Relaxed structures from a DFT study of the reaction O-Hf(NMe2)3* + H2O → O-Hf(NMe2)2(OH)* + HNMe2 (co-reactant's ligand exchange; following O-H* + Hf(NMe2)4 → O-Hf(NMe2)3* + HNMe2; the grafted Hf is bonded to two O and one OH of the surface) on hydroxylated monoclinic HfO2(001), with 7.6 bridging OH per nm²

They can include metastable forms and reference structures, such as a clean host or a free molecule. Learned potentials proposed many of the starting structures, and made any amorphous part.

A slab (C6H35Hf33N3O73), relaxed in r2SCAN+rVV10 with the first 36 atoms held:
150
Lattice="10.179 0 0 0 10.3684 0 0 0 30" pbc="T T F"
H 3.292 1.962 6
H 8.381 1.962 6.001
H 3.289 7.146 6
H 8.379 7.145 6
O 3.831 1.323 6.473
O 8.92 1.324 6.473
O 3.829 6.508 6.472
O 8.919 6.507 6.472
H 0.565 0.193 6.641
H 5.654 0.192 6.641
H 0.564 5.377 6.64
H 5.653 5.374 6.643
O 4.339 3.886 6.775
O 9.429 3.885 6.775
O 4.34 9.07 6.774
O 9.429 9.07 6.774
O 1.188 0.791 7.1
O 6.277 0.791 7.099
O 1.187 5.975 7.099
O 6.276 5.973 7.1
Hf 2.993 4.966 7.691
Hf 8.083 4.966 7.691
Hf 2.994 10.15 7.691
Hf 8.083 10.15 7.691
Hf 5.069 2.406 7.925
Hf 10.158 2.406 7.924
Hf 5.069 7.59 7.924
Hf 10.158 7.59 7.924
O 1.733 3.438 8.218
O 6.823 3.437 8.218
O 1.733 8.621 8.218
O 6.823 8.621 8.218
O 3.591 1.225 9.029
O 8.681 1.225 9.029
O 3.592 6.409 9.028
O 8.681 6.409 9.028
O 4.037 3.884 9.304
O 9.122 3.886 9.304
O 4.037 9.072 9.317
O 9.123 9.073 9.319
O 5.907 1.634 9.833
O 0.807 1.656 9.849
O 0.808 6.844 9.838
O 5.909 6.822 9.825
Hf 2.47 2.769 10.2
Hf 7.553 2.767 10.195
Hf 2.457 7.967 10.206
Hf 7.549 7.958 10.203
Hf 4.696 5.402 10.644
Hf 9.785 5.402 10.644
Hf 4.704 0.215 10.664
Hf 9.805 0.211 10.667
O 6.372 4.241 10.946
O 1.309 4.274 10.914
O 1.324 9.473 10.939
O 6.389 9.44 10.964
O 3.133 1.321 11.614
O 8.219 1.329 11.614
O 3.129 6.516 11.588
O 8.215 6.515 11.587
O 3.622 3.822 11.863
O 8.701 3.845 11.85
O 3.632 9.032 11.893
O 8.713 9.028 11.891
O 5.464 0.907 12.546
O 0.346 6.063 12.523
O 5.451 6.095 12.506
O 0.352 0.872 12.564
Hf 2.055 4.946 12.788
Hf 7.13 4.944 12.804
Hf 7.156 10.134 12.84
Hf 2.081 10.136 12.865
Hf 9.363 2.406 13.244
Hf 4.257 2.37 13.284
Hf 4.288 7.588 13.264
Hf 9.381 7.578 13.26
O 0.932 8.605 13.533
O 0.857 3.496 13.57
O 5.973 8.681 13.622
O 5.912 3.512 13.664
O 7.807 6.449 14.141
O 2.728 6.452 14.146
O 2.7 1.292 14.209
O 7.775 1.292 14.219
O 3.159 3.944 14.399
O 8.237 3.94 14.396
O 3.222 9.146 14.506
O 8.286 9.143 14.491
O 10.034 1.826 15.213
O 5.048 6.848 15.192
O 10.101 6.922 15.233
O 4.965 1.739 15.323
Hf 1.67 2.74 15.487
Hf 6.73 2.744 15.513
Hf 1.705 7.913 15.469
Hf 6.719 7.956 15.517
Hf 8.834 5.399 15.737
Hf 8.888 0.279 15.816
Hf 3.763 5.366 15.752
Hf 3.793 0.191 16.059
O 0.505 9.581 16.056
O 0.472 4.4 16.289
O 5.594 4.386 16.369
O 5.537 9.365 16.409
H 1.129 10.239 16.458
O 2.162 1.215 16.725
H 1.106 5.017 16.709
O 2.43 6.436 16.688
O 7.539 6.511 16.705
O 7.307 1.17 16.787
H 6.218 5.024 16.771
O 2.908 3.797 16.905
O 8.055 3.768 16.924
O 2.764 8.948 17.039
O 8.11 9.093 17.096
H 8.736 3.176 17.266
H 8.568 8.32 17.445
H 3.406 3.211 17.477
H 3.228 8.215 17.453
O 9.77 1.116 17.827
H 0.565 1.082 17.912
H 5.102 2.66 18.057
Hf 6.494 10.097 18.192
N 4.502 0.631 18.317
H 4.579 7.516 18.488
H 9.311 0.843 18.645
H 5.852 6.311 18.685
C 4.556 2.024 18.759
H 7.582 2.701 18.839
H 3.536 2.411 18.909
C 5.424 7.229 19.117
H 8.001 6.885 19.196
N 6.415 8.281 19.189
H 3.719 9.234 19.239
H 2.65 0.265 19.283
C 3.699 10.313 19.346
H 5.052 2.116 19.731
N 7.399 0.815 19.773
C 7.706 2.238 19.813
C 7.628 7.742 19.779
H 8.418 8.498 19.827
H 5.021 6.969 20.108
H 8.733 2.434 20.164
H 4.076 0.19 20.348
H 7.044 2.765 20.518
H 7.463 7.389 20.808
C 7.419 0.324 21.149
H 7.068 9.667 21.213
H 8.427 0.379 21.59
H 6.766 0.94 21.785

A slab (C6H35Hf33N3O73), relaxed in r2SCAN+rVV10 with the first 36 atoms held:
150
Lattice="10.179 0 0 0 10.3684 0 0 0 30" pbc="T T F"
H 3.292 1.962 6
H 8.381 1.962 6.001
H 3.289 7.146 6
H 8.379 7.145 6
O 3.831 1.323 6.473
O 8.92 1.324 6.473
O 3.829 6.508 6.472
O 8.919 6.507 6.472
H 0.565 0.193 6.641
H 5.654 0.192 6.641
H 0.564 5.377 6.64
H 5.653 5.374 6.643
O 4.339 3.886 6.775
O 9.429 3.885 6.775
O 4.34 9.07 6.774
O 9.429 9.07 6.774
O 1.188 0.791 7.1
O 6.277 0.791 7.099
O 1.187 5.975 7.099
O 6.276 5.973 7.1
Hf 2.993 4.966 7.691
Hf 8.083 4.966 7.691
Hf 2.994 10.15 7.691
Hf 8.083 10.15 7.691
Hf 5.069 2.406 7.925
Hf 10.158 2.406 7.924
Hf 5.069 7.59 7.924
Hf 10.158 7.59 7.924
O 1.733 3.438 8.218
O 6.823 3.437 8.218
O 1.733 8.621 8.218
O 6.823 8.621 8.218
O 3.591 1.225 9.029
O 8.681 1.225 9.029
O 3.592 6.409 9.028
O 8.681 6.409 9.028
O 4.036 3.886 9.308
O 9.123 3.885 9.306
O 4.03 9.071 9.321
O 9.127 9.073 9.313
O 0.813 1.648 9.846
O 5.903 1.638 9.833
O 0.813 6.836 9.831
O 5.908 6.824 9.828
Hf 2.468 2.771 10.203
Hf 7.551 2.767 10.196
Hf 2.454 7.966 10.212
Hf 7.554 7.955 10.198
Hf 9.79 5.4 10.643
Hf 4.694 0.219 10.66
Hf 9.805 0.211 10.667
Hf 4.697 5.405 10.651
O 6.376 4.249 10.946
O 1.306 4.265 10.929
O 6.385 9.442 10.944
O 1.312 9.453 10.967
O 3.129 1.324 11.609
O 8.227 1.33 11.597
O 3.127 6.52 11.599
O 8.219 6.509 11.586
O 3.625 3.828 11.87
O 8.704 3.848 11.861
O 3.625 9.038 11.91
O 8.713 9.021 11.872
O 5.462 0.908 12.53
O 0.368 6.08 12.509
O 5.442 6.093 12.522
O 0.353 0.881 12.572
Hf 7.128 4.949 12.81
Hf 2.063 4.952 12.804
Hf 7.141 10.124 12.806
Hf 2.082 10.142 12.887
Hf 9.373 2.419 13.245
Hf 4.268 2.375 13.281
Hf 4.269 7.591 13.287
Hf 9.392 7.566 13.251
O 0.859 3.511 13.593
O 0.9 8.656 13.611
O 5.959 8.682 13.611
O 5.936 3.501 13.652
O 7.817 6.447 14.14
O 2.714 1.305 14.194
O 7.788 1.285 14.167
O 2.7 6.464 14.179
O 3.172 3.946 14.409
O 8.248 3.945 14.42
O 8.277 9.119 14.433
O 3.208 9.143 14.546
O 5.04 6.862 15.201
O 10.096 6.917 15.216
O 5.013 1.728 15.31
O 10.031 1.834 15.255
Hf 1.678 2.741 15.507
Hf 6.767 2.746 15.511
Hf 6.736 7.933 15.509
Hf 1.653 7.96 15.557
Hf 8.889 0.223 15.698
Hf 3.764 5.374 15.755
Hf 8.838 5.401 15.769
Hf 3.851 0.198 16.063
O 0.542 9.726 16.148
O 0.47 4.398 16.324
O 5.589 4.389 16.32
O 5.616 9.381 16.397
H 1.181 0.068 16.476
O 2.246 1.236 16.703
O 7.453 1.179 16.743
H 1.117 4.996 16.744
O 2.457 6.451 16.732
O 7.51 6.495 16.701
H 6.209 5.012 16.752
O 2.909 3.816 16.929
O 8 3.795 16.96
O 8.182 9.071 17.047
O 2.82 8.977 17.096
H 3.354 8.257 17.448
H 8.747 8.383 17.433
H 3.416 3.209 17.472
H 8.554 3.212 17.484
H 5.245 2.693 17.961
H 1.194 6.993 18.002
O 0.46 7.637 17.999
H 4.791 7.52 18.166
Hf 6.592 10.102 18.179
N 4.619 0.681 18.326
H 0.885 8.466 18.257
H 9.357 1.464 18.407
C 4.751 2.088 18.723
H 5.931 6.348 18.81
H 3.761 2.515 18.947
C 5.423 7.298 19.031
H 2.718 0.423 19.231
N 6.379 8.36 19.264
H 3.752 9.355 19.296
C 3.75 0.071 19.354
C 8.969 1.509 19.431
N 7.764 0.731 19.571
H 5.333 2.2 19.647
H 8.818 2.572 19.687
H 7.92 6.996 19.735
H 4.765 7.13 19.897
H 9.773 1.142 20.089
C 7.414 7.874 20.163
H 8.165 8.644 20.341
H 4.094 0.35 20.358
C 7.333 0.73 20.958
H 6.443 0.107 21.089
H 6.997 7.571 21.135
H 7.089 1.744 21.31
H 8.111 0.335 21.631

A slab (C6H35Hf33N3O73), relaxed in r2SCAN+rVV10 with the first 36 atoms held:
150
Lattice="10.179 0 0 0 10.3684 0 0 0 30" pbc="T T F"
H 3.292 1.962 6
H 8.381 1.962 6.001
H 3.289 7.146 6
H 8.379 7.145 6
O 3.831 1.323 6.473
O 8.92 1.324 6.473
O 3.829 6.508 6.472
O 8.919 6.507 6.472
H 0.565 0.193 6.641
H 5.654 0.192 6.641
H 0.564 5.377 6.64
H 5.653 5.374 6.643
O 4.339 3.886 6.775
O 9.429 3.885 6.775
O 4.34 9.07 6.774
O 9.429 9.07 6.774
O 1.188 0.791 7.1
O 6.277 0.791 7.099
O 1.187 5.975 7.099
O 6.276 5.973 7.1
Hf 2.993 4.966 7.691
Hf 8.083 4.966 7.691
Hf 2.994 10.15 7.691
Hf 8.083 10.15 7.691
Hf 5.069 2.406 7.925
Hf 10.158 2.406 7.924
Hf 5.069 7.59 7.924
Hf 10.158 7.59 7.924
O 1.733 3.438 8.218
O 6.823 3.437 8.218
O 1.733 8.621 8.218
O 6.823 8.621 8.218
O 3.591 1.225 9.029
O 8.681 1.225 9.029
O 3.592 6.409 9.028
O 8.681 6.409 9.028
O 4.035 3.885 9.308
O 9.122 3.886 9.309
O 4.032 9.071 9.32
O 9.127 9.073 9.314
O 0.814 1.648 9.843
O 5.904 1.638 9.832
O 0.812 6.834 9.833
O 5.909 6.823 9.827
Hf 2.467 2.771 10.202
Hf 7.551 2.767 10.197
Hf 2.454 7.965 10.21
Hf 7.553 7.955 10.199
Hf 4.699 5.404 10.649
Hf 9.788 5.402 10.646
Hf 4.695 0.219 10.659
Hf 9.804 0.212 10.666
O 6.378 4.247 10.95
O 1.301 4.262 10.933
O 6.384 9.442 10.945
O 1.313 9.456 10.961
O 3.128 1.325 11.609
O 8.225 1.33 11.6
O 3.13 6.517 11.593
O 8.219 6.509 11.587
O 3.624 3.827 11.871
O 8.705 3.846 11.868
O 3.625 9.038 11.905
O 8.712 9.022 11.874
O 5.458 0.91 12.532
O 0.366 6.083 12.515
O 5.449 6.093 12.516
O 0.355 0.889 12.566
Hf 2.059 4.946 12.803
Hf 7.132 4.947 12.816
Hf 7.139 10.128 12.807
Hf 2.084 10.149 12.877
Hf 4.265 2.377 13.286
Hf 9.369 2.415 13.253
Hf 4.28 7.588 13.275
Hf 9.388 7.572 13.256
O 0.85 3.511 13.605
O 0.894 8.67 13.602
O 5.961 8.683 13.612
O 5.934 3.504 13.657
O 7.821 6.449 14.145
O 2.711 1.306 14.196
O 7.781 1.287 14.174
O 2.703 6.467 14.157
O 3.165 3.947 14.411
O 8.249 3.947 14.432
O 8.271 9.122 14.434
O 3.212 9.15 14.535
O 5.033 6.862 15.193
O 10.093 6.938 15.238
O 5.001 1.731 15.319
O 10.035 1.805 15.262
Hf 1.672 2.739 15.518
Hf 6.755 2.757 15.52
Hf 1.687 7.945 15.514
Hf 6.731 7.932 15.513
Hf 8.866 0.216 15.713
Hf 3.75 5.38 15.758
Hf 8.839 5.409 15.781
Hf 3.831 0.198 16.065
O 0.488 9.641 16.227
O 0.467 4.397 16.334
O 5.581 4.397 16.329
O 5.588 9.374 16.404
H 1.127 10.34 16.551
O 2.232 1.229 16.706
O 7.432 1.186 16.746
H 6.206 5.041 16.728
O 2.433 6.466 16.7
O 7.474 6.47 16.699
H 1.092 5.006 16.776
O 2.907 3.817 16.935
O 8.002 3.795 16.974
O 8.114 9.064 17.034
O 2.775 8.968 17.093
H 8.591 3.191 17.435
H 3.44 3.209 17.45
H 3.262 8.236 17.483
H 8.733 8.458 17.503
H 5.264 2.693 17.972
H 4.801 7.541 18.078
Hf 6.564 10.097 18.176
N 4.599 0.691 18.331
O 10.053 7.698 18.32
H 0.622 8.313 18.305
H 9.459 1.21 18.386
C 4.755 2.095 18.729
H 5.867 6.36 18.826
H 3.772 2.541 18.949
C 5.354 7.318 18.995
H 2.685 0.468 19.215
H 9.926 7.445 19.239
C 3.71 0.096 19.348
N 6.3 8.374 19.295
H 3.692 9.381 19.286
C 9.062 1.336 19.399
N 7.793 0.674 19.561
H 9 2.42 19.598
H 5.332 2.197 19.658
H 4.624 7.166 19.806
H 7.711 6.976 20
H 9.826 0.936 20.086
C 7.212 7.907 20.32
H 4.048 0.366 20.357
H 7.974 8.657 20.532
C 7.334 0.793 20.93
H 6.388 0.261 21.073
H 7.174 1.844 21.219
H 6.689 7.673 21.261
H 8.056 0.372 21.649

A slab (C6H35Hf33N3O73), relaxed in r2SCAN+rVV10 with the first 36 atoms held:
150
Lattice="10.179 0 0 0 10.3684 0 0 0 30" pbc="T T F"
H 3.292 1.962 6
H 8.381 1.962 6.001
H 3.289 7.146 6
H 8.379 7.145 6
O 3.831 1.323 6.473
O 8.92 1.324 6.473
O 3.829 6.508 6.472
O 8.919 6.507 6.472
H 0.565 0.193 6.641
H 5.654 0.192 6.641
H 0.564 5.377 6.64
H 5.653 5.374 6.643
O 4.339 3.886 6.775
O 9.429 3.885 6.775
O 4.34 9.07 6.774
O 9.429 9.07 6.774
O 1.188 0.791 7.1
O 6.277 0.791 7.099
O 1.187 5.975 7.099
O 6.276 5.973 7.1
Hf 2.993 4.966 7.691
Hf 8.083 4.966 7.691
Hf 2.994 10.15 7.691
Hf 8.083 10.15 7.691
Hf 5.069 2.406 7.925
Hf 10.158 2.406 7.924
Hf 5.069 7.59 7.924
Hf 10.158 7.59 7.924
O 1.733 3.438 8.218
O 6.823 3.437 8.218
O 1.733 8.621 8.218
O 6.823 8.621 8.218
O 3.591 1.225 9.029
O 8.681 1.225 9.029
O 3.592 6.409 9.028
O 8.681 6.409 9.028
O 4.037 3.884 9.304
O 9.122 3.886 9.304
O 4.037 9.072 9.317
O 9.123 9.073 9.318
O 5.907 1.634 9.833
O 0.807 1.657 9.849
O 0.808 6.844 9.838
O 5.909 6.822 9.825
Hf 2.469 2.769 10.2
Hf 7.554 2.767 10.195
Hf 2.457 7.967 10.206
Hf 7.549 7.958 10.203
Hf 4.696 5.402 10.645
Hf 9.786 5.402 10.644
Hf 4.705 0.215 10.664
Hf 9.805 0.211 10.667
O 6.372 4.241 10.946
O 1.309 4.274 10.914
O 1.324 9.473 10.938
O 6.389 9.44 10.964
O 3.133 1.321 11.614
O 8.219 1.329 11.614
O 3.129 6.516 11.588
O 8.215 6.514 11.587
O 8.701 3.844 11.849
O 3.622 3.822 11.864
O 3.632 9.032 11.893
O 8.714 9.028 11.89
O 5.464 0.907 12.546
O 0.345 6.062 12.524
O 5.451 6.095 12.506
O 0.352 0.871 12.565
Hf 2.055 4.946 12.79
Hf 7.13 4.944 12.804
Hf 7.156 10.134 12.84
Hf 2.081 10.137 12.865
Hf 9.364 2.406 13.244
Hf 4.256 2.37 13.283
Hf 4.288 7.587 13.264
Hf 9.382 7.578 13.26
O 0.933 8.605 13.533
O 0.858 3.495 13.571
O 5.973 8.681 13.622
O 5.911 3.512 13.664
O 7.808 6.449 14.14
O 2.728 6.453 14.146
O 2.7 1.292 14.207
O 7.776 1.293 14.217
O 3.16 3.944 14.4
O 8.237 3.941 14.394
O 3.223 9.146 14.507
O 8.288 9.144 14.488
O 10.034 1.828 15.214
O 5.048 6.847 15.192
O 10.1 6.924 15.234
O 4.965 1.737 15.324
Hf 1.672 2.738 15.49
Hf 6.729 2.743 15.511
Hf 1.704 7.914 15.47
Hf 6.721 7.954 15.516
Hf 8.836 5.397 15.736
Hf 8.889 0.28 15.815
Hf 3.763 5.366 15.753
Hf 3.795 0.187 16.058
O 0.508 9.586 16.055
O 0.474 4.401 16.288
O 5.593 4.385 16.371
O 5.54 9.362 16.411
H 1.131 10.246 16.456
O 2.168 1.214 16.723
H 1.108 5.021 16.706
O 2.428 6.435 16.688
O 7.537 6.506 16.703
O 7.305 1.168 16.783
H 6.218 5.025 16.77
O 2.909 3.798 16.909
O 8.056 3.765 16.92
O 2.762 8.946 17.039
O 8.111 9.089 17.089
H 8.734 3.173 17.269
H 8.572 8.319 17.443
H 3.415 3.207 17.469
H 3.214 8.214 17.467
O 9.746 1.105 17.837
H 0.534 1.059 17.958
H 5.093 2.655 18.069
Hf 6.498 10.096 18.188
N 4.505 0.622 18.322
H 4.627 7.502 18.42
H 9.25 0.847 18.643
H 5.872 6.297 18.733
C 4.545 2.015 18.766
H 7.533 2.723 18.828
H 3.521 2.395 18.907
C 5.433 7.234 19.108
H 8.005 6.872 19.191
N 6.431 8.279 19.186
H 3.741 9.215 19.24
H 2.653 0.232 19.281
C 3.706 10.294 19.347
H 5.034 2.11 19.743
N 7.425 0.826 19.756
C 7.691 2.259 19.797
C 7.643 7.734 19.773
H 8.439 8.484 19.812
H 8.721 2.482 20.124
H 4.974 7.015 20.085
H 4.076 0.174 20.351
H 7.032 2.762 20.52
H 7.482 7.387 20.805
C 7.485 0.333 21.13
H 7.163 9.666 21.201
H 8.499 0.415 21.551
H 6.828 0.929 21.781

A slab (C6H33Hf33N3O72), relaxed in r2SCAN+rVV10 with the first 36 atoms held:
147
Lattice="10.179 0 0 0 10.3684 0 0 0 30" pbc="T T F"
H 3.292 1.962 6
H 8.381 1.962 6.001
H 3.289 7.146 6
H 8.379 7.145 6
O 3.831 1.323 6.473
O 8.92 1.324 6.473
O 3.829 6.508 6.472
O 8.919 6.507 6.472
H 0.565 0.193 6.641
H 5.654 0.192 6.641
H 0.564 5.377 6.64
H 5.653 5.374 6.643
O 4.339 3.886 6.775
O 9.429 3.885 6.775
O 4.34 9.07 6.774
O 9.429 9.07 6.774
O 1.188 0.791 7.1
O 6.277 0.791 7.099
O 1.187 5.975 7.099
O 6.276 5.973 7.1
Hf 2.993 4.966 7.691
Hf 8.083 4.966 7.691
Hf 2.994 10.15 7.691
Hf 8.083 10.15 7.691
Hf 5.069 2.406 7.925
Hf 10.158 2.406 7.924
Hf 5.069 7.59 7.924
Hf 10.158 7.59 7.924
O 1.733 3.438 8.218
O 6.823 3.437 8.218
O 1.733 8.621 8.218
O 6.823 8.621 8.218
O 3.591 1.225 9.029
O 8.681 1.225 9.029
O 3.592 6.409 9.028
O 8.681 6.409 9.028
O 4.035 3.885 9.308
O 9.123 3.887 9.308
O 4.033 9.072 9.318
O 9.127 9.072 9.315
O 0.813 1.648 9.844
O 5.905 1.638 9.831
O 0.812 6.835 9.833
O 5.908 6.824 9.828
Hf 2.467 2.77 10.202
Hf 7.553 2.766 10.196
Hf 2.456 7.965 10.208
Hf 7.553 7.954 10.2
Hf 4.697 5.402 10.65
Hf 9.789 5.403 10.648
Hf 4.697 0.219 10.658
Hf 9.805 0.21 10.667
O 6.377 4.247 10.947
O 1.303 4.264 10.932
O 6.387 9.444 10.944
O 1.313 9.455 10.959
O 3.13 1.324 11.608
O 8.224 1.327 11.6
O 3.128 6.516 11.594
O 8.218 6.509 11.588
O 3.624 3.827 11.872
O 8.704 3.843 11.863
O 3.627 9.035 11.898
O 8.713 9.02 11.879
O 5.459 0.907 12.532
O 0.363 6.081 12.52
O 5.447 6.09 12.518
O 0.355 0.886 12.564
Hf 2.059 4.945 12.805
Hf 7.129 4.943 12.811
Hf 7.141 10.127 12.809
Hf 2.086 10.148 12.875
Hf 9.371 2.413 13.25
Hf 4.266 2.376 13.287
Hf 4.276 7.589 13.271
Hf 9.388 7.572 13.263
O 0.851 3.508 13.599
O 0.89 8.672 13.603
O 5.965 8.675 13.605
O 5.934 3.502 13.655
O 7.817 6.441 14.146
O 2.71 1.308 14.193
O 7.785 1.281 14.175
O 2.705 6.467 14.16
O 3.166 3.949 14.414
O 8.248 3.936 14.424
O 8.271 9.118 14.445
O 3.214 9.155 14.515
O 5.029 6.865 15.203
O 5.006 1.732 15.312
O 10.039 1.8 15.256
O 10.093 6.942 15.254
Hf 1.674 2.737 15.519
Hf 6.758 2.749 15.514
Hf 6.716 7.942 15.511
Hf 1.694 7.955 15.516
Hf 8.88 0.216 15.717
Hf 3.737 5.385 15.765
Hf 8.836 5.405 15.766
Hf 3.831 0.202 16.062
O 0.49 9.626 16.231
O 0.458 4.398 16.324
O 5.572 4.389 16.323
O 5.605 9.399 16.386
H 1.122 10.298 16.607
O 2.238 1.24 16.707
O 2.403 6.463 16.704
O 7.538 6.525 16.714
O 7.449 1.186 16.752
H 1.091 5.01 16.753
H 6.188 4.992 16.783
O 2.896 3.827 16.936
O 7.983 3.81 16.964
O 2.817 8.968 17.047
O 8.128 9.083 17.064
H 8.611 8.344 17.449
H 3.408 3.223 17.478
H 8.536 3.231 17.495
H 3.201 8.251 17.557
H 5.205 2.695 17.976
H 4.755 7.562 18.136
Hf 6.55 10.123 18.185
N 4.576 0.681 18.327
H 9.325 1.475 18.446
C 4.702 2.087 18.731
H 5.892 6.371 18.761
H 3.708 2.509 18.946
C 5.382 7.317 18.998
H 2.659 0.402 19.192
C 3.692 0.065 19.339
N 6.336 8.375 19.262
H 3.709 9.349 19.29
C 8.924 1.52 19.464
N 7.711 0.749 19.587
H 5.273 2.195 19.663
H 8.774 2.583 19.722
H 7.863 7 19.751
H 4.719 7.128 19.857
H 9.716 1.144 20.13
C 7.353 7.881 20.174
H 4.013 0.354 20.348
H 8.102 8.647 20.373
C 7.261 0.748 20.967
H 6.361 0.136 21.084
H 6.921 7.568 21.137
H 7.024 1.764 21.32
H 8.024 0.342 21.649

A slab (C6H33Hf33N3O72), relaxed in r2SCAN+rVV10 with the first 36 atoms held:
147
Lattice="10.179 0 0 0 10.3684 0 0 0 30" pbc="T T F"
H 3.292 1.962 6
H 8.381 1.962 6.001
H 3.289 7.146 6
H 8.379 7.145 6
O 3.831 1.323 6.473
O 8.92 1.324 6.473
O 3.829 6.508 6.472
O 8.919 6.507 6.472
H 0.565 0.193 6.641
H 5.654 0.192 6.641
H 0.564 5.377 6.64
H 5.653 5.374 6.643
O 4.339 3.886 6.775
O 9.429 3.885 6.775
O 4.34 9.07 6.774
O 9.429 9.07 6.774
O 1.188 0.791 7.1
O 6.277 0.791 7.099
O 1.187 5.975 7.099
O 6.276 5.973 7.1
Hf 2.993 4.966 7.691
Hf 8.083 4.966 7.691
Hf 2.994 10.15 7.691
Hf 8.083 10.15 7.691
Hf 5.069 2.406 7.925
Hf 10.158 2.406 7.924
Hf 5.069 7.59 7.924
Hf 10.158 7.59 7.924
O 1.733 3.438 8.218
O 6.823 3.437 8.218
O 1.733 8.621 8.218
O 6.823 8.621 8.218
O 3.591 1.225 9.029
O 8.681 1.225 9.029
O 3.592 6.409 9.028
O 8.681 6.409 9.028
O 4.035 3.885 9.308
O 9.123 3.887 9.308
O 4.032 9.072 9.318
O 9.126 9.072 9.315
O 0.813 1.648 9.844
O 5.904 1.639 9.833
O 0.812 6.835 9.834
O 5.908 6.824 9.829
Hf 2.467 2.771 10.203
Hf 7.552 2.767 10.196
Hf 2.455 7.965 10.209
Hf 7.553 7.955 10.2
Hf 4.697 5.403 10.65
Hf 9.787 5.402 10.647
Hf 4.696 0.219 10.658
Hf 9.804 0.211 10.666
O 6.377 4.247 10.947
O 1.302 4.264 10.932
O 6.387 9.444 10.944
O 1.312 9.455 10.96
O 3.13 1.324 11.608
O 8.224 1.328 11.6
O 3.128 6.516 11.594
O 8.218 6.509 11.588
O 3.623 3.827 11.872
O 8.705 3.844 11.864
O 3.626 9.035 11.898
O 8.713 9.021 11.88
O 5.458 0.906 12.533
O 0.363 6.082 12.521
O 5.446 6.089 12.518
O 0.355 0.887 12.564
Hf 2.058 4.945 12.805
Hf 7.13 4.944 12.812
Hf 7.14 10.128 12.809
Hf 2.085 10.149 12.874
Hf 9.37 2.413 13.25
Hf 4.265 2.377 13.286
Hf 4.275 7.588 13.271
Hf 9.387 7.573 13.263
O 0.851 3.509 13.6
O 0.889 8.673 13.604
O 5.964 8.674 13.603
O 5.935 3.5 13.654
O 7.817 6.443 14.146
O 2.71 1.308 14.194
O 7.784 1.282 14.176
O 2.704 6.468 14.16
O 8.248 3.938 14.424
O 3.167 3.95 14.414
O 8.27 9.119 14.447
O 3.213 9.155 14.515
O 5.028 6.866 15.202
O 5.006 1.733 15.314
O 10.039 1.799 15.256
O 10.092 6.943 15.256
Hf 1.674 2.737 15.519
Hf 6.758 2.748 15.515
Hf 6.717 7.941 15.509
Hf 1.694 7.954 15.517
Hf 8.88 0.216 15.72
Hf 3.737 5.385 15.766
Hf 8.836 5.404 15.767
Hf 3.83 0.201 16.058
O 0.489 9.624 16.235
O 0.459 4.399 16.324
O 5.575 4.391 16.322
O 5.607 9.401 16.382
H 1.122 10.296 16.611
O 2.239 1.24 16.706
H 1.092 5.013 16.75
O 2.399 6.459 16.703
O 7.535 6.524 16.714
O 7.448 1.184 16.753
H 6.19 4.998 16.778
O 2.898 3.826 16.937
O 7.986 3.807 16.965
O 2.82 8.966 17.045
O 8.126 9.08 17.066
H 8.611 8.339 17.446
H 3.421 3.216 17.46
H 8.551 3.229 17.485
H 3.199 8.26 17.573
H 5.219 2.688 17.973
H 4.777 7.55 18.073
Hf 6.543 10.117 18.186
N 4.575 0.68 18.329
H 9.335 1.435 18.467
C 4.708 2.086 18.728
H 5.874 6.363 18.77
H 3.717 2.517 18.936
C 5.358 7.314 18.969
H 2.653 0.418 19.189
C 3.683 0.073 19.338
N 6.304 8.371 19.262
H 3.694 9.357 19.291
C 8.923 1.494 19.48
N 7.7 0.739 19.592
H 5.275 2.196 19.661
H 8.78 2.561 19.726
H 4.654 7.141 19.798
H 7.785 6.987 19.857
H 9.703 1.115 20.159
C 7.272 7.888 20.231
H 4.005 0.36 20.348
H 8.025 8.648 20.438
C 7.222 0.762 20.963
H 6.302 0.177 21.065
H 6.793 7.612 21.183
H 7.006 1.788 21.301
H 7.957 0.341 21.666
